Relaxed structures: amorphous Fe64Si19Nb10B7

A learned potential made each cell by melting and quenching, and DFT then relaxed it at 0 K.

A cell of the glass, with its volume free (B7Fe63Nb9Si19), relaxed in r2SCAN:
98
Lattice="10.5502 0 0 0 10.5502 0 0 0 10.5502" pbc="T T T"
B 6.388 9.05 0.098
Si 4.547 5.177 0.348
Nb 1.645 5.694 0.332
Si 0.337 1.669 0.534
Fe 10.489 7.803 0.496
Si 8.895 3.12 0.818
Fe 7.106 4.841 0.902
Si 2.055 8.966 0.981
Fe 3.576 7.114 1.118
Fe 5.245 3.141 1.17
Fe 9.695 9.996 1.187
Fe 9.607 5.544 1.332
Nb 7.31 0.536 1.437
Fe 4.481 0.955 1.439
Fe 7.648 8.029 1.463
Fe 1.956 0.717 1.786
Nb 4.975 9.046 1.899
B 7.133 2.841 1.98
Si 5.755 6.484 2.083
Nb 0.79 3.667 2.401
Fe 3.381 5.083 2.407
Si 3.159 2.59 2.517
Fe 1.147 6.832 2.457
Fe 9.769 1.348 2.744
Si 9.57 7.773 2.735
Fe 8.681 3.799 3.013
Fe 7.888 6.019 3.145
Fe 0.631 9.721 3.055
Fe 6.017 4.294 3.156
Fe 2.683 8.488 3.238
Si 5.399 2.03 3.369
Fe 8.417 9.713 3.453
Fe 3.543 0.195 3.78
Fe 6.63 8.066 3.765
Fe 4.345 6.766 3.892
Fe 6.045 10.461 3.916
Fe 1.435 1.575 4.018
Si 10.201 5.531 3.971
Fe 7.723 1.825 4.111
B 4.669 8.875 4.322
Fe 3.665 3.831 4.417
Fe 2.032 6.068 4.559
Fe 0.406 7.971 4.68
Si 9.993 2.682 4.766
Si 6.313 5.712 4.915
Fe 9.907 0.244 5.016
Fe 8.246 7.035 5.305
Si 1.729 10.149 5.327
Fe 1.427 3.944 5.432
Fe 8.457 4.362 5.478
Fe 3.043 8.168 5.519
Fe 3.365 1.801 5.722
Nb 5.89 3.069 5.792
Fe 5.668 7.808 6.015
Nb 7.315 10.023 6.005
Fe 10.284 6.2 6.217
Fe 4.466 10.164 6.211
Nb 4.123 5.482 6.336
Si 9.474 8.699 6.311
Fe 0.933 1.686 6.453
Fe 8.649 1.677 6.48
Fe 1.126 8.294 7.025
Fe 6.921 5.307 7.061
Fe 1.821 6.022 7.275
B 8.883 5.332 7.432
Fe 2.665 3.626 7.453
Fe 10.397 3.776 7.461
Fe 5.794 1.267 7.612
Fe 10.052 0.058 7.711
Fe 3.693 8.115 7.707
Fe 2.286 10.283 7.669
Si 7.587 3.132 7.805
Fe 8.022 7.298 7.84
Fe 3.643 1.628 8.23
Si 5.525 6.718 8.165
Fe 6.189 9.062 8.24
B 4.343 10.146 8.336
Si 7.746 0.481 8.508
Si 1.263 1.805 8.749
Si 10.063 8.335 8.74
Nb 5.297 3.976 8.769
B 1.516 4.631 8.796
Fe 10.374 5.996 8.823
Fe 3.383 5.922 9.016
Fe 9.388 1.978 9.191
Fe 1.867 7.974 9.347
Fe 8.373 4.625 9.372
Fe 0.654 10.13 9.813
Fe 5.65 0.198 9.9
Fe 4.331 8.568 9.897
Fe 8.237 9.271 9.863
B 4.741 1.988 10.04
Fe 3.071 0.163 10.088
Fe 6.958 2.351 10.111
Fe 0.148 3.808 10.079
Si 8.504 6.825 10.16
Fe 6.143 6.975 10.348
Nb 2.772 3.153 10.489

A cell of the glass, with its volume free (B7Fe65Nb11Si19), relaxed in r2SCAN:
102
Lattice="10.728 0 0 0 10.728 0 0 0 10.728" pbc="T T T"
Fe 8.68 0.414 0.093
B 2.294 10.711 0.12
B 6.602 5.943 0.156
Fe 4.248 0.964 0.431
Fe 3.001 4.923 0.462
Fe 5.821 8.105 0.629
Fe 0.269 0.765 0.732
Fe 10.146 3.064 0.666
Fe 1.377 8.815 0.685
Fe 9.711 9.159 0.773
Fe 2.282 2.23 0.91
Si 3.451 7.264 0.909
Si 9.711 5.383 1.153
Fe 7.969 7.125 1.245
Fe 6.395 1.514 1.525
Fe 1.147 6.259 1.469
Fe 3.903 9.602 1.503
Fe 5.219 5.832 1.62
B 10.066 7.368 1.583
Nb 7.401 4.271 1.908
Fe 7.607 9.785 1.901
Fe 4.476 3.579 2.036
Fe 2.071 0.148 2.218
Fe 8.766 1.862 2.332
Si 1.867 3.984 2.392
Fe 9.953 10.499 2.646
B 8.997 8.362 2.672
Si 2.372 8.363 2.816
Si 3.977 1.383 2.917
Fe 0.648 1.97 2.922
Fe 5.639 10.377 2.911
Fe 10.228 4.039 3.031
Fe 3.146 5.786 3.109
Fe 0.225 8.063 3.202
Nb 4.8 7.758 3.306
Fe 9.126 6.317 3.414
Fe 6.11 2.543 3.751
Fe 5.889 5.199 3.841
Si 0.849 5.889 3.894
Fe 7.202 8.277 3.938
Fe 7.635 0.502 4.05
Si 0.972 10.052 4.152
Fe 3.414 10.007 4.272
Nb 8.34 3.591 4.583
Fe 2.188 1.263 4.742
Nb 3.697 3.408 4.703
B 5.464 9.456 4.793
Fe 10.014 1.161 4.863
Nb 9.327 9.214 4.945
Si 0.899 3.066 5.144
Fe 5.088 0.791 5.159
Fe 7.718 6.151 5.322
Nb 2.163 7.717 5.304
Si 4.195 5.927 5.364
Fe 10.255 4.791 5.516
Fe 10.219 7.003 5.599
Fe 5.684 7.666 5.814
Si 6.074 4.083 5.944
Fe 2.048 5.142 5.991
Fe 7.307 1.833 6.143
Fe 1.121 10.105 6.42
Fe 4.076 9.274 6.548
Nb 6.993 10.016 6.46
Si 3.169 0.694 6.72
Fe 9.472 2.691 6.789
Si 9.537 0.25 7.088
Fe 5.064 2.232 7.058
Fe 8.059 7.818 7.137
Fe 0.863 1.532 7.259
Fe 2.776 3.025 7.256
Fe 6.28 6.092 7.389
Si 10.282 8.5 7.445
Fe 3.701 6.884 7.537
Si 0.586 3.981 7.583
Fe 0.784 6.417 7.64
Nb 8.998 5.395 7.694
Si 2.008 8.481 7.842
Fe 5.106 0.083 8.134
Fe 7.148 3.554 8.136
Fe 4.834 4.378 8.21
Si 5.693 8.361 8.234
Fe 7.778 1.15 8.486
Fe 2.532 4.977 8.64
Fe 8.504 9.539 8.877
Fe 2.987 1.024 9.03
Si 9.385 3.101 9.077
B 6.558 5.284 9.219
Nb 0.514 10.232 9.266
Fe 7.346 7.216 9.426
Fe 5.661 1.973 9.47
Si 0.978 2.214 9.595
Fe 4.766 6.424 9.715
Nb 3.623 9.165 9.701
Si 3.596 3.121 9.833
Fe 1.967 6.954 9.799
Nb 9.947 7.308 9.829
Fe 0.356 4.848 9.882
Fe 8.323 4.935 10.167
Fe 6.299 10.4 10.367
Fe 7.735 2.549 10.601
Fe 5.697 4.036 10.636
B 7.824 8.826 10.705

A cell of the glass, with its volume free (B7Fe63Nb9Si19), relaxed in r2SCAN:
98
Lattice="10.5523 0 0 0 10.5523 0 0 0 10.5523" pbc="T T T"
Fe 4.468 10.503 0.073
Fe 6.573 3.936 0.192
Fe 6.528 1.506 0.301
Si 4.138 3.516 0.344
Fe 7.777 7.795 0.382
Fe 8.87 0.712 0.87
Si 0.32 4.781 0.894
Fe 3.146 8.135 0.868
Fe 2.764 5.543 1.054
Fe 5.271 6.157 1.099
Si 6.896 9.797 1.134
Si 0.62 1.017 1.178
Si 7.78 5.747 1.336
Fe 9.913 6.973 1.429
Fe 2.039 3.139 1.648
Nb 8.723 3.115 1.635
Fe 2.898 0.214 1.831
Fe 0.857 9.193 1.882
B 1.702 7.26 2.064
Si 4.618 9.084 2.301
Fe 8.907 9.187 2.325
Fe 5.745 0.591 2.505
Fe 4.253 4.247 2.611
Fe 6.518 7.833 2.599
Si 6.289 2.76 2.677
Fe 1.327 5.411 2.98
Fe 3.681 6.629 2.961
Si 3.848 1.957 3.112
Fe 9.39 5.217 3.071
Fe 1.504 1.409 3.346
Nb 6.538 5.203 3.45
Nb 9.419 0.864 3.616
Si 0.1 3.324 3.632
Fe 2.595 8.826 3.635
Fe 0.356 7.584 3.678
Fe 8.532 7.278 3.781
Fe 8.14 3.199 4.404
B 9.711 9.159 4.38
Fe 7.535 9.399 4.427
Fe 4.625 10.401 4.385
Nb 2.508 3.837 4.608
Fe 4.794 7.977 4.554
Si 1.049 10.268 4.784
Fe 6.789 1.123 4.859
Fe 5.058 3.027 5.047
Si 4.578 5.631 4.984
Fe 0.15 5.629 5.143
Fe 2.923 1.217 5.308
Si 8.349 5.41 5.315
Fe 2.44 6.573 5.259
Fe 6.669 7.079 5.574
Fe 0.548 2.096 5.685
Fe 0.893 8.242 5.886
Si 8.796 1.804 6.177
Si 5.92 9.292 6.182
Nb 9.008 7.928 6.344
Fe 9.802 10.299 6.278
Nb 3.226 9.184 6.411
Fe 6.253 4.761 6.463
Fe 5.031 1.043 6.757
Fe 1.148 4.311 6.839
Fe 3.635 4.868 6.959
Fe 6.818 2.581 7.1
B 4.839 3.16 7.146
Fe 9.01 3.982 7.077
Fe 7.592 0.062 7.175
Fe 1.323 0.266 7.277
Fe 2.881 2.512 7.312
Fe 4.916 7.077 7.396
Fe 7.908 6.037 7.619
Si 2.224 6.807 7.617
Fe 10.521 6.101 7.736
Si 0.577 2.366 8.109
Fe 7.032 8.246 8.18
Fe 0.59 8.716 8.199
B 9.142 9.495 8.193
Fe 5.303 9.832 8.386
Si 3.298 0.38 8.457
B 7.234 4.314 8.538
B 6.478 1.004 8.617
B 10.367 4.166 8.69
Fe 5.109 4.474 8.772
Fe 3.273 8.571 8.935
Fe 4.803 2.095 9.128
Si 9.157 7.451 9.066
Fe 10.307 0.508 9.233
Nb 8.365 2.362 9.152
Nb 2.098 4.356 9.282
Fe 6.604 6.177 9.563
Si 3.889 6.401 9.644
Fe 7.689 10.111 9.55
Fe 8.949 5.077 9.804
Fe 2.37 1.792 10.068
Nb 1.18 7.091 10.157
Fe 5.447 8.253 10.237
Fe 1.801 9.931 10.209
Fe 10.551 2.79 10.358
Fe 9.912 9.169 10.521

A cell of the glass, with its volume free (B7Fe65Nb11Si19), relaxed in r2SCAN:
102
Lattice="10.7182 0 0 0 10.7182 0 0 0 10.7182" pbc="T T T"
Fe 5.487 4.038 0.044
Fe 4.514 6.487 0.089
Si 1.837 5.853 0.24
Nb 9.972 4.828 0.403
Fe 6.504 7.954 0.521
Fe 3.814 2.282 0.577
Fe 4.114 9.024 0.609
Fe 10.337 2.17 0.71
Si 7.309 5.668 0.675
Fe 10.41 10.288 0.833
Fe 3.479 4.54 1.203
Fe 8.885 7.46 1.199
Si 6.036 1.536 1.343
Fe 1.493 8.557 1.327
Nb 2.057 0.744 1.441
Fe 7.457 3.47 1.423
Si 8.15 9.675 1.617
Si 1.415 3.495 1.939
Fe 3.226 6.957 2.003
Fe 5.849 9.994 1.985
Si 0.252 6.441 2.234
Fe 8.396 1.363 2.392
Fe 5.552 5.786 2.428
B 5.057 8.016 2.406
Fe 4.935 3.218 2.672
Si 9.359 3.514 2.726
Fe 4.155 0.877 2.824
Fe 8.531 5.731 2.774
Fe 3.392 9.232 2.907
Fe 0.211 1.826 3.14
Fe 7.069 7.881 3.057
Fe 9.823 8.322 3.217
Fe 1.221 10.008 3.311
Fe 2.809 5.021 3.384
Si 6.377 1.508 3.828
Fe 7.008 3.953 3.77
Fe 1.646 7.429 3.849
Fe 7.693 10.222 3.837
Si 9.832 10.666 3.798
Fe 0.411 4.527 3.979
B 6.893 6.071 4.089
Nb 2.544 2.482 4.252
Fe 5.285 9.725 4.268
Si 4.64 4.356 4.745
Nb 4.564 7.124 4.778
Si 8.859 4.932 4.988
Fe 8.427 7.273 5.04
Nb 8.846 2.212 5.068
Fe 0.755 0.732 5.231
Fe 4.441 1.082 5.328
B 0.475 2.818 5.283
Fe 0.132 8.85 5.311
Nb 2.776 9.601 5.474
Si 7.113 8.973 5.613
Fe 10.707 6.498 5.718
B 2.229 7.42 5.791
Fe 6.676 0.456 5.903
Fe 6.202 2.802 5.919
Fe 6.64 5.318 5.934
Nb 2.257 5.178 5.979
Fe 9.103 10.491 6.196
Fe 10.341 4.134 6.644
Fe 3.819 3.087 6.719
Fe 5.025 9.37 6.687
Si 4.64 5.355 6.976
Fe 2.618 1.083 7.158
Fe 10.642 1.757 7.16
Si 7.981 3.893 7.229
Fe 8.728 6.035 7.183
Fe 6.653 7.438 7.169
Si 0.67 10.255 7.244
Fe 3.616 7.354 7.532
Fe 1.284 7.979 7.496
Nb 9.456 8.316 7.707
Fe 5.121 0.832 7.783
Si 1.612 3.302 7.839
Nb 7.84 1.542 7.931
Fe 7.248 9.809 7.918
Fe 5.724 3.525 8.178
Si 2.986 9.64 8.247
Nb 0.746 5.724 8.548
B 9.363 4.81 8.72
Fe 9.739 0.229 8.888
Si 3.605 2.441 8.996
Fe 3.404 4.862 9.048
Nb 6.164 5.981 9.001
Fe 5.085 8.66 9.049
Fe 10.175 2.945 9.121
B 7.18 8.196 9.196
Fe 1.474 1.044 9.405
Fe 0.699 9.357 9.474
Fe 8.583 6.612 9.572
Fe 7.793 3.801 9.733
Si 6.028 1.878 9.759
Fe 2.631 7.761 9.794
Fe 3.981 0.327 9.944
Fe 8.744 9.18 10.138
Fe 6.436 10.258 10.25
Fe 1.704 3.475 10.328
Fe 0.005 7.432 10.464
B 2.339 9.844 10.505
Fe 8.306 1.139 10.68
